Relaxed structures from a DFT study of these cases:
- the reaction benzaldehyde → C7H5O* + H* (by C-H scission) on bare Cu(111)
- benzaldehyde adsorbed on bare Cu(111)

They can include metastable forms and reference structures, such as a clean host or a free molecule. Learned potentials proposed many of the starting structures, and made any amorphous part.

A slab (C7Cu64H6O), relaxed in r2SCAN+rVV10 with the first 32 atoms held:
78
Lattice="10.07 0 0 -5.035 8.7209 0 0 0 27.5" pbc="T T F"
Cu 0 1.454 6
Cu 2.518 1.454 6
Cu 5.035 1.454 6
Cu 7.552 1.454 6
Cu -1.259 3.634 6
Cu 1.259 3.634 6
Cu 3.776 3.634 6
Cu 6.294 3.634 6
Cu -2.518 5.814 6
Cu 0 5.814 6
Cu 2.518 5.814 6
Cu 5.035 5.814 6
Cu -3.776 7.994 6
Cu -1.259 7.994 6
Cu 1.259 7.994 6
Cu 3.776 7.994 6
Cu 1.259 0.727 8.056
Cu 3.776 0.727 8.056
Cu 6.294 0.727 8.056
Cu 8.811 0.727 8.056
Cu 0 2.907 8.056
Cu 2.518 2.907 8.056
Cu 5.035 2.907 8.056
Cu 7.552 2.907 8.056
Cu -1.259 5.087 8.056
Cu 1.259 5.087 8.056
Cu 3.776 5.087 8.056
Cu 6.294 5.087 8.056
Cu -2.518 7.267 8.056
Cu 0 7.267 8.056
Cu 2.518 7.267 8.056
Cu 5.035 7.267 8.056
Cu 0.002 0.002 10.1
Cu 7.554 0.011 10.069
Cu -1.27 2.209 10.099
Cu 1.263 2.171 10.107
Cu 3.752 2.166 10.126
Cu 6.287 2.186 10.081
Cu -2.517 4.369 10.121
Cu -0.021 4.37 10.136
Cu 2.51 4.365 10.086
Cu 5.03 4.366 10.086
Cu -1.264 6.525 10.143
Cu 1.244 6.535 10.105
Cu -3.776 6.566 10.117
Cu 3.77 6.551 10.073
Cu -2.518 8.716 10.127
Cu -0.006 8.717 10.085
Cu -0.047 1.481 12.091
Cu 5.048 1.454 12.116
Cu 7.539 1.453 12.114
Cu 1.289 3.615 12.106
Cu 3.771 3.629 12.137
Cu 6.247 3.605 12.106
Cu -2.612 5.805 12.146
Cu 2.554 5.813 12.109
Cu 4.985 5.815 12.095
Cu -1.18 7.987 12.112
Cu 1.307 8.017 12.094
Cu 3.756 8.004 12.118
Cu 2.497 1.466 12.229
Cu -1.266 3.621 12.236
Cu 0.099 5.802 12.215
Cu -3.848 8.037 12.189
O 2.135 0.156 13.913
C -1.714 8.353 14.168
C -2.645 6.043 14.278
C -1.521 6.945 14.282
C -1.138 4.101 14.429
C -2.436 4.655 14.391
C -0.205 6.375 14.439
H 4.104 0.294 14.549
H 6.775 4.006 14.543
C -0.028 5 14.507
H -3.63 6.454 14.471
H 0.634 7.041 14.614
H -1.002 3.063 14.707
H 0.96 4.599 14.705

A slab (C7Cu64H6O), relaxed in r2SCAN+rVV10 with the first 32 atoms held:
78
Lattice="10.07 0 0 -5.035 8.7209 0 0 0 27.5" pbc="T T F"
Cu 0 1.454 6
Cu 2.518 1.454 6
Cu 5.035 1.454 6
Cu 7.552 1.454 6
Cu -1.259 3.634 6
Cu 1.259 3.634 6
Cu 3.776 3.634 6
Cu 6.294 3.634 6
Cu -2.518 5.814 6
Cu 0 5.814 6
Cu 2.518 5.814 6
Cu 5.035 5.814 6
Cu -3.776 7.994 6
Cu -1.259 7.994 6
Cu 1.259 7.994 6
Cu 3.776 7.994 6
Cu 1.259 0.727 8.056
Cu 3.776 0.727 8.056
Cu 6.294 0.727 8.056
Cu 8.811 0.727 8.056
Cu 0 2.907 8.056
Cu 2.518 2.907 8.056
Cu 5.035 2.907 8.056
Cu 7.552 2.907 8.056
Cu -1.259 5.087 8.056
Cu 1.259 5.087 8.056
Cu 3.776 5.087 8.056
Cu 6.294 5.087 8.056
Cu -2.518 7.267 8.056
Cu 0 7.267 8.056
Cu 2.518 7.267 8.056
Cu 5.035 7.267 8.056
Cu -0.001 0.018 10.111
Cu 2.511 0.021 10.112
Cu 7.546 0.003 10.086
Cu -1.253 2.177 10.107
Cu 3.759 2.175 10.097
Cu 6.286 2.193 10.075
Cu -0.004 4.357 10.093
Cu 2.505 4.375 10.134
Cu 5.024 4.364 10.089
Cu 7.542 4.367 10.082
Cu -1.269 6.54 10.078
Cu 1.265 6.533 10.127
Cu 3.757 6.531 10.112
Cu -3.786 6.558 10.092
Cu -0.005 8.719 10.081
Cu 1.254 2.178 10.174
Cu 5.07 1.445 12.096
Cu 7.514 1.458 12.109
Cu -1.314 3.645 12.1
Cu 3.811 3.623 12.107
Cu 6.287 3.642 12.126
Cu 1.219 3.668 12.138
Cu -2.536 5.821 12.127
Cu -0.046 5.823 12.117
Cu 5.049 5.821 12.121
Cu -3.777 7.996 12.141
Cu -1.238 7.972 12.096
Cu 1.249 8.019 12.122
Cu 3.756 7.996 12.097
Cu -0.077 1.434 12.221
Cu 2.581 1.433 12.211
Cu 2.543 5.859 12.253
O 2.269 5.649 14.249
C 2.537 2.794 14.28
C 1.273 3.476 14.297
C 1.225 4.915 14.289
C 2.588 1.391 14.419
C 0.08 2.689 14.401
H 3.437 3.39 14.419
C 1.4 0.636 14.473
C 0.143 1.297 14.489
H -0.872 3.197 14.538
H 0.237 5.374 14.481
H 3.541 0.907 14.6
H 9.314 0.728 14.695
H -3.588 8.29 14.665

A slab (C7Cu64H6O), relaxed in r2SCAN+rVV10 with the first 32 atoms held:
78
Lattice="10.07 0 0 -5.035 8.7209 0 0 0 27.5" pbc="T T F"
Cu 0 1.454 6
Cu 2.518 1.454 6
Cu 5.035 1.454 6
Cu 7.552 1.454 6
Cu -1.259 3.634 6
Cu 1.259 3.634 6
Cu 3.776 3.634 6
Cu 6.294 3.634 6
Cu -2.518 5.814 6
Cu 0 5.814 6
Cu 2.518 5.814 6
Cu 5.035 5.814 6
Cu -3.776 7.994 6
Cu -1.259 7.994 6
Cu 1.259 7.994 6
Cu 3.776 7.994 6
Cu 1.259 0.727 8.056
Cu 3.776 0.727 8.056
Cu 6.294 0.727 8.056
Cu 8.811 0.727 8.056
Cu 0 2.907 8.056
Cu 2.518 2.907 8.056
Cu 5.035 2.907 8.056
Cu 7.552 2.907 8.056
Cu -1.259 5.087 8.056
Cu 1.259 5.087 8.056
Cu 3.776 5.087 8.056
Cu 6.294 5.087 8.056
Cu -2.518 7.267 8.056
Cu 0 7.267 8.056
Cu 2.518 7.267 8.056
Cu 5.035 7.267 8.056
Cu 2.514 0.011 10.099
Cu 5.025 0.019 10.101
Cu 7.542 0.002 10.089
Cu 10.066 0.001 10.079
Cu 1.264 2.179 10.114
Cu 6.276 2.182 10.102
Cu 8.808 2.185 10.086
Cu -2.515 4.364 10.082
Cu 0 4.377 10.127
Cu 2.51 4.353 10.124
Cu 5.018 4.358 10.101
Cu -3.771 6.541 10.065
Cu -1.245 6.53 10.114
Cu 1.239 6.534 10.124
Cu 3.771 6.546 10.079
Cu 3.75 2.196 10.163
Cu -0.05 1.419 12.097
Cu 7.533 1.456 12.134
Cu -1.293 3.615 12.117
Cu 1.221 3.61 12.131
Cu 6.314 3.649 12.1
Cu -2.538 5.82 12.112
Cu 2.543 5.866 12.096
Cu 5.056 5.857 12.091
Cu -3.802 7.968 12.098
Cu -1.26 7.986 12.1
Cu 1.253 8.03 12.123
Cu 3.761 8.008 12.124
Cu 2.477 1.372 12.218
Cu 5.023 1.471 12.174
Cu 3.808 3.712 12.213
Cu -0.015 5.861 12.264
O 0.218 5.546 14.249
C 1.522 3.54 14.29
C 2.781 4.238 14.28
C 0.284 4.268 14.285
C 1.548 2.109 14.384
C 3.989 3.525 14.42
H 2.763 5.314 14.433
C 2.756 1.413 14.482
H 0.609 1.578 14.521
C 3.991 2.114 14.472
H -0.632 3.678 14.477
H 4.91 4.067 14.606
H 2.75 0.349 14.687
H 4.912 1.582 14.687

A slab (C7Cu64H6O), relaxed in r2SCAN+rVV10 with the first 32 atoms held:
78
Lattice="10.07 0 0 -5.035 8.7209 0 0 0 27.5" pbc="T T F"
Cu 0 1.454 6
Cu 2.518 1.454 6
Cu 5.035 1.454 6
Cu 7.552 1.454 6
Cu -1.259 3.634 6
Cu 1.259 3.634 6
Cu 3.776 3.634 6
Cu 6.294 3.634 6
Cu -2.518 5.814 6
Cu 0 5.814 6
Cu 2.518 5.814 6
Cu 5.035 5.814 6
Cu -3.776 7.994 6
Cu -1.259 7.994 6
Cu 1.259 7.994 6
Cu 3.776 7.994 6
Cu 1.259 0.727 8.056
Cu 3.776 0.727 8.056
Cu 6.294 0.727 8.056
Cu 8.811 0.727 8.056
Cu 0 2.907 8.056
Cu 2.518 2.907 8.056
Cu 5.035 2.907 8.056
Cu 7.552 2.907 8.056
Cu -1.259 5.087 8.056
Cu 1.259 5.087 8.056
Cu 3.776 5.087 8.056
Cu 6.294 5.087 8.056
Cu -2.518 7.267 8.056
Cu 0 7.267 8.056
Cu 2.518 7.267 8.056
Cu 5.035 7.267 8.056
Cu -0.001 0.003 10.08
Cu -1.257 2.179 10.074
Cu 1.255 2.185 10.087
Cu 3.764 2.202 10.112
Cu 6.286 2.183 10.086
Cu -0.008 4.377 10.096
Cu 2.523 4.364 10.135
Cu 5.011 4.357 10.127
Cu 7.54 4.364 10.082
Cu -1.25 6.536 10.115
Cu 3.763 6.544 10.093
Cu 6.285 6.548 10.079
Cu -2.509 8.718 10.093
Cu 0.002 8.714 10.112
Cu 2.498 8.717 10.105
Cu 1.246 6.547 10.174
Cu 2.5 1.437 12.119
Cu -0.005 1.453 12.123
Cu 5.027 1.474 12.098
Cu 7.558 1.487 12.106
Cu -1.299 3.608 12.093
Cu 1.216 3.604 12.101
Cu 6.302 3.63 12.123
Cu -2.563 5.806 12.097
Cu 2.549 5.835 12.138
Cu 5.048 5.845 12.119
Cu -3.777 8.004 12.128
Cu -1.271 7.993 12.148
Cu 3.796 8.036 12.097
Cu -0.061 5.766 12.211
Cu 1.264 8.077 12.22
Cu 3.782 3.589 12.258
O 3.705 3.922 14.251
C 1.11 5.154 14.28
C 3.605 5.195 14.284
C 2.344 5.888 14.292
H 1.16 4.076 14.422
C -0.12 5.83 14.418
C 2.278 7.318 14.387
H 4.504 5.811 14.476
C -0.161 7.238 14.471
H 3.203 7.875 14.521
C 1.05 7.978 14.48
H -1.024 5.26 14.605
H 6.059 0.321 14.685
H -1.101 7.744 14.669

A slab (C7Cu64H6O), relaxed in r2SCAN+rVV10 with the first 32 atoms held:
78
Lattice="10.07 0 0 -5.035 8.7209 0 0 0 27.5" pbc="T T F"
Cu 0 1.454 6
Cu 2.518 1.454 6
Cu 5.035 1.454 6
Cu 7.552 1.454 6
Cu -1.259 3.634 6
Cu 1.259 3.634 6
Cu 3.776 3.634 6
Cu 6.294 3.634 6
Cu -2.518 5.814 6
Cu 0 5.814 6
Cu 2.518 5.814 6
Cu 5.035 5.814 6
Cu -3.776 7.994 6
Cu -1.259 7.994 6
Cu 1.259 7.994 6
Cu 3.776 7.994 6
Cu 1.259 0.727 8.056
Cu 3.776 0.727 8.056
Cu 6.294 0.727 8.056
Cu 8.811 0.727 8.056
Cu 0 2.907 8.056
Cu 2.518 2.907 8.056
Cu 5.035 2.907 8.056
Cu 7.552 2.907 8.056
Cu -1.259 5.087 8.056
Cu 1.259 5.087 8.056
Cu 3.776 5.087 8.056
Cu 6.294 5.087 8.056
Cu -2.518 7.267 8.056
Cu 0 7.267 8.056
Cu 2.518 7.267 8.056
Cu 5.035 7.267 8.056
Cu -0.005 0.012 10.101
Cu 5.027 0.007 10.084
Cu 7.555 0.026 10.105
Cu 1.243 2.175 10.099
Cu 3.773 2.189 10.073
Cu 6.307 2.182 10.117
Cu -0.007 4.368 10.123
Cu 2.502 4.372 10.105
Cu 5.028 4.366 10.082
Cu 7.55 4.363 10.087
Cu -1.244 6.538 10.118
Cu 1.257 6.538 10.114
Cu 3.747 6.535 10.116
Cu 6.279 6.541 10.072
Cu -2.525 8.719 10.079
Cu -1.26 2.185 10.182
Cu 2.56 1.43 12.094
Cu 5.018 1.466 12.122
Cu 1.293 3.576 12.101
Cu 3.787 3.629 12.11
Cu -1.31 3.725 12.14
Cu 6.251 3.662 12.109
Cu 5.021 5.821 12.13
Cu -2.552 5.862 12.098
Cu -3.763 7.973 12.108
Cu -1.267 8.023 12.129
Cu 3.77 7.984 12.107
Cu 1.247 8.052 12.089
Cu 0.048 1.389 12.207
Cu 7.524 1.456 12.248
Cu 2.518 5.845 12.221
Cu -0.013 5.902 12.196
O 1.132 5.459 13.903
C 1.257 4.168 14.154
C 0.123 3.304 14.277
C -1.216 3.831 14.281
C 0.283 1.881 14.438
C 7.752 2.96 14.409
C 9.248 1.044 14.52
C 7.918 1.562 14.456
H 2.215 3.813 14.545
H -1.349 4.891 14.466
H 1.28 1.484 14.608
H 6.763 3.385 14.561
H 7.084 0.926 14.728
H 4.359 8.708 14.714

A slab (C7Cu64H6O), relaxed in r2SCAN+rVV10 with the first 32 atoms held:
78
Lattice="10.07 0 0 -5.035 8.7209 0 0 0 27.5" pbc="T T F"
Cu 0 1.454 6
Cu 2.518 1.454 6
Cu 5.035 1.454 6
Cu 7.552 1.454 6
Cu -1.259 3.634 6
Cu 1.259 3.634 6
Cu 3.776 3.634 6
Cu 6.294 3.634 6
Cu -2.518 5.814 6
Cu 0 5.814 6
Cu 2.518 5.814 6
Cu 5.035 5.814 6
Cu -3.776 7.994 6
Cu -1.259 7.994 6
Cu 1.259 7.994 6
Cu 3.776 7.994 6
Cu 1.259 0.727 8.056
Cu 3.776 0.727 8.056
Cu 6.294 0.727 8.056
Cu 8.811 0.727 8.056
Cu 0 2.907 8.056
Cu 2.518 2.907 8.056
Cu 5.035 2.907 8.056
Cu 7.552 2.907 8.056
Cu -1.259 5.087 8.056
Cu 1.259 5.087 8.056
Cu 3.776 5.087 8.056
Cu 6.294 5.087 8.056
Cu -2.518 7.267 8.056
Cu 0 7.267 8.056
Cu 2.518 7.267 8.056
Cu 5.035 7.267 8.056
Cu 2.513 0.004 10.094
Cu 5.029 0.021 10.112
Cu 7.545 0.003 10.095
Cu 10.059 0.002 10.091
Cu -1.264 2.196 10.098
Cu 1.251 2.191 10.093
Cu 3.769 2.183 10.088
Cu 6.294 2.185 10.088
Cu -0.022 4.357 10.107
Cu 2.528 4.354 10.115
Cu 5.037 4.365 10.094
Cu 7.538 4.365 10.142
Cu -3.768 6.537 10.121
Cu -1.277 6.53 10.123
Cu 1.247 6.539 10.086
Cu 3.764 6.541 10.086
Cu 0.009 1.441 12.111
Cu 7.552 1.422 12.114
Cu 2.498 1.455 12.123
Cu 1.263 3.636 12.128
Cu 0.019 5.826 12.119
Cu 2.505 5.819 12.132
Cu 4.994 5.842 12.106
Cu -3.797 8.021 12.131
Cu -1.262 8.021 12.123
Cu 1.248 7.995 12.129
Cu 3.762 7.993 12.129
Cu 5.02 1.453 12.184
Cu -1.239 3.606 12.199
Cu 3.767 3.639 12.184
Cu 6.268 3.606 12.164
Cu -2.554 5.882 12.219
H 5.012 2.909 13.127
C -2.009 3.956 13.945
O -2.501 5.095 14.129
H -0.372 1.848 14.43
C 7.95 2.951 15.022
C 8.841 1.878 15.102
H 6.188 3.857 15.842
C 6.877 3.024 15.918
C 8.658 0.88 16.047
H 9.358 0.055 16.103
C 6.681 2.013 16.844
C 7.567 0.94 16.908
H 5.83 2.052 17.513
H 7.404 0.148 17.63
